Relaxed structures from a DFT study of the gas-phase ligand exchange RhCl(CO)2 + AlH3 → RhH(CO)2 + AlH2Cl

They can include metastable forms and fragments. Learned potentials proposed many of the starting structures.

A free molecule (2 C, 1 Cl, 2 O and 1 Rh atoms, singlet), relaxed in ωB97X-D3(BJ):
6
pbc="F F F"
Rh -0.046 -0.408 0.752
C -0.575 1.393 0.602
O -0.899 2.481 0.52
C 0.375 -0.442 -1.013
O 0.648 -0.501 -2.115
Cl 0.496 -2.524 1.254

A free molecule (2 C, 1 H, 2 O and 1 Rh atoms, singlet), relaxed in ωB97X-D3(BJ):
6
pbc="F F F"
Rh 0.434 0.311 0.183
C -0.873 0.757 1.515
O -1.742 0.948 2.224
C 1.167 -0.335 -1.468
O 1.474 -0.774 -2.472
H -0.459 -0.907 0.017

The products' complex (1 Al, 2 C, 1 Cl, 3 H, 2 O and 1 Rh atoms, singlet), relaxed in ωB97X-D3(BJ):
10
pbc="F F F"
Rh -0.336 0.289 -0.24
C -1.363 1.8 0.324
O -1.952 2.698 0.69
C -1.026 0.245 -2.023
O -1.411 0.193 -3.089
Cl 0.823 -2.767 1.952
Al 1.411 -1.046 0.896
H 0.314 0.298 1.321
H 0.603 -1.04 -0.697
H 2.937 -0.669 0.865

An intermediate (1 Al, 2 C, 1 Cl, 3 H, 2 O and 1 Rh atoms, singlet), relaxed in ωB97X-D3(BJ):
10
pbc="F F F"
Rh 0.276 0.329 -0.403
C -0.134 2.129 -0.248
O -0.402 3.229 -0.131
C 1.437 0.595 -1.909
O 2.124 0.742 -2.798
Cl 0.619 -2.036 -0.362
Al -0.799 -1.52 1.29
H -0.76 0.207 0.918
H -0.102 -1.669 2.698
H -2.26 -2.006 0.946

The reactants' complex (1 Al, 2 C, 1 Cl, 3 H, 2 O and 1 Rh atoms, singlet), relaxed in ωB97X-D3(BJ):
10
pbc="F F F"
Rh -0.129 -0.126 0.785
C -1.786 -1.036 0.333
O -2.765 -1.536 0.078
C 1.459 0.921 1.181
O 2.362 1.557 1.418
Cl -1.324 1.225 2.237
Al 0.399 -0.013 -1.497
H 0.748 -1.216 -0.054
H 1.675 0.811 -1.937
H -0.64 -0.586 -2.542
